Relaxed crystal structures

BaMnAlF7 (C2/c), relaxed in r2SCAN+U:
{"group": "C2/c", "cell": {"a": 13.701, "b": 5.21, "c": 14.49, "beta": 91.62}, "sites": [["Ba", "8f", 0.19, 0.462, 0.1211], ["Mn", "4a", 0, 0, 0], ["Mn", "4e", 0, 0.9524, 0.25], ["Al", "8f", 0.1193, 0.4926, 0.8751], ["F", "8f", 0.0023, 0.3987, 0.6571], ["F", "8f", 0.063, 0.0724, 0.1293], ["F", "8f", 0.0814, 0.3333, 0.4756], ["F", "8f", 0.1187, 0.2302, 0.302], ["F", "8f", 0.1274, 0.2058, 0.9507], ["F", "8f", 0.1619, 0.2906, 0.7814], ["F", "8f", 0.2435, 0.4475, 0.4116]]}

NaMnF3 (Pnma), relaxed in r2SCAN+U:
{"group": "Pnma", "cell": {"a": 5.755, "b": 7.971, "c": 5.504}, "sites": [["Na", "4c", 0.0611, 0.25, 0.9819], ["Mn", "4b", 0, 0, 0.5], ["F", "4c", 0.4426, 0.25, 0.1241], ["F", "8d", 0.3051, 0.0655, 0.6899]]}

Na2MgMnF6 (P21/c), relaxed in r2SCAN+U:
{"group": "P2_1/n", "cell": {"a": 5.408, "b": 5.626, "c": 7.793, "beta": 89.9}, "sites": [["Mg", "2a", 0, 0, 0], ["Mn", "2d", 0, 0, 0.5], ["Na", "4e", 0.517, 0.9418, 0.2495], ["F", "4e", 0.1111, 0.0443, 0.2411], ["F", "4e", 0.704, 0.1914, 0.0561], ["F", "4e", 0.1861, 0.2926, 0.9391]]}

Na2MgMnF6 (R3), relaxed in r2SCAN+U:
{"group": "R3", "cell": {"a": 5.497, "c": 14.022}, "sites": [["Mg", "3a", 0, 0, 0.004], ["Mn", "3a", 0, 0, 0.5063], ["Na", "3a", 0, 0, 0.2869], ["Na", "3a", 0, 0, 0.7851], ["F", "9b", 0.0657, 0.3344, 0.0772], ["F", "9b", 0.9496, 0.6916, 0.9152]]}

Li2MnF4 (P4122), relaxed in r2SCAN+U:
{"group": "P4_122", "cell": {"a": 6.008, "c": 8.422}, "sites": [["Li", "4a", 0, 0.2114, 0], ["Mn", "4b", 0.5, 0.2223, 0], ["Li", "4c", 0.2507, 0.2507, 0.375], ["F", "8d", 1.0025, 0.7598, 0.2636], ["F", "8d", 0.5229, 0.247, 0.2507]]}

Na2LiMnF5 (Ima2), relaxed in r2SCAN+U:
{"group": "Ima2", "cell": {"a": 14.316, "b": 5.539, "c": 5.624}, "sites": [["Na", "8c", 0.1395, 0.9739, 0.49], ["Mn", "4a", 0, 0, 0.0301], ["Li", "4b", 0.25, 0.9696, 0.0177], ["F", "8c", 0.9547, 0.2691, 0.2641], ["F", "8c", 0.14, 0.1329, 0.0903], ["F", "4b", 0.25, 0.7925, 0.7364]]}

Na5Mn2AlF12 (P-1), relaxed in r2SCAN+U:
{"group": "P-1", "cell": {"a": 5.377, "b": 5.737, "c": 7.936, "alpha": 90.43, "beta": 89.93, "gamma": 90.29}, "sites": [["Al", "1a", 0, 0, 0], ["Mn", "1e", 0.5, 0.5, 0], ["Na", "1b", 0, 0, 0.5], ["Mn", "1h", 0.5, 0.5, 0.5], ["Na", "2i", 0.5215, 0.9291, 0.2686], ["Na", "2i", 0.9854, 0.4145, 0.2799], ["F", "2i", 0.1192, 0.0355, 0.209], ["F", "2i", 0.3778, 0.5464, 0.2386], ["F", "2i", 0.743, 0.1985, 0.0579], ["F", "2i", 0.1945, 0.2523, 0.9353], ["F", "2i", 0.8126, 0.6827, 0.4407], ["F", "2i", 0.3227, 0.8018, 0.5681]]}

Na5Mn2AlF12 (P21/c), relaxed in r2SCAN+U:
{"group": "P2_1/c", "cell": {"a": 5.351, "b": 7.892, "c": 11.428, "beta": 90.87}, "sites": [["Al", "2a", 0, 0, 0], ["Na", "2c", 0, 0.5, 0], ["Mn", "4e", 0.503, 0.0032, 0.2427], ["Na", "4e", 0.517, 0.2343, 0.4684], ["Na", "4e", 0.9805, 0.2742, 0.2159], ["F", "4e", 0.11, 0.2127, 0.0232], ["F", "4e", 0.3794, 0.2499, 0.2775], ["F", "4e", 0.7211, 0.0501, 0.0842], ["F", "4e", 0.1766, 0.9362, 0.1319], ["F", "4e", 0.6758, 0.0711, 0.6074], ["F", "4e", 0.1763, 0.937, 0.6688]]}

Na5Mn2GaF12 (P-1), relaxed in r2SCAN+U:
{"group": "P-1", "cell": {"a": 5.43, "b": 5.758, "c": 7.945, "alpha": 89.92, "beta": 89.99, "gamma": 90.25}, "sites": [["Ga", "1a", 0, 0, 0], ["Mn", "1e", 0.5, 0.5, 0], ["Na", "1b", 0, 0, 0.5], ["Mn", "1h", 0.5, 0.5, 0.5], ["Na", "2i", 0.5233, 0.9298, 0.2732], ["Na", "2i", 0.9856, 0.4213, 0.2811], ["F", "2i", 0.1265, 0.0432, 0.216], ["F", "2i", 0.3769, 0.5499, 0.2383], ["F", "2i", 0.7273, 0.1961, 0.0636], ["F", "2i", 0.1898, 0.2692, 0.9297], ["F", "2i", 0.8102, 0.6841, 0.4429], ["F", "2i", 0.3215, 0.8002, 0.5651]]}

Na2MgMnF6 (Pna21), relaxed in r2SCAN+U:
{"group": "Pna2_1", "cell": {"a": 11.275, "b": 7.805, "c": 5.394}, "sites": [["Mg", "4a", 0.8789, 0.0016, 0], ["Mn", "4a", 0.3712, 0.9991, 0.0005], ["Na", "4a", 0.3462, 0.2582, 0.5154], ["Na", "4a", 0.0961, 0.2478, 0.983], ["F", "4a", 0.8984, 0.2436, 0.1095], ["F", "4a", 0.1468, 0.238, 0.3905], ["F", "4a", 0.977, 0.054, 0.7016], ["F", "4a", 0.4708, 0.0619, 0.6837], ["F", "4a", 0.267, 0.9337, 0.3121], ["F", "4a", 0.7835, 0.9502, 0.2992]]}

Na5Mn2AlF12 (P-1), relaxed in r2SCANh:
{"group": "P-1", "cell": {"a": 5.361, "b": 5.716, "c": 7.919, "alpha": 90.42, "beta": 89.91, "gamma": 90.27}, "sites": [["Al", "1a", 0, 0, 0], ["Mn", "1e", 0.5, 0.5, 0], ["Na", "1b", 0, 0, 0.5], ["Mn", "1h", 0.5, 0.5, 0.5], ["Na", "2i", 0.5217, 0.9293, 0.2683], ["Na", "2i", 0.9856, 0.4148, 0.2794], ["F", "2i", 0.1185, 0.0349, 0.209], ["F", "2i", 0.3801, 0.5447, 0.2385], ["F", "2i", 0.7431, 0.1991, 0.0573], ["F", "2i", 0.195, 0.2522, 0.9361], ["F", "2i", 0.8119, 0.6826, 0.4405], ["F", "2i", 0.3228, 0.8014, 0.5681]]}
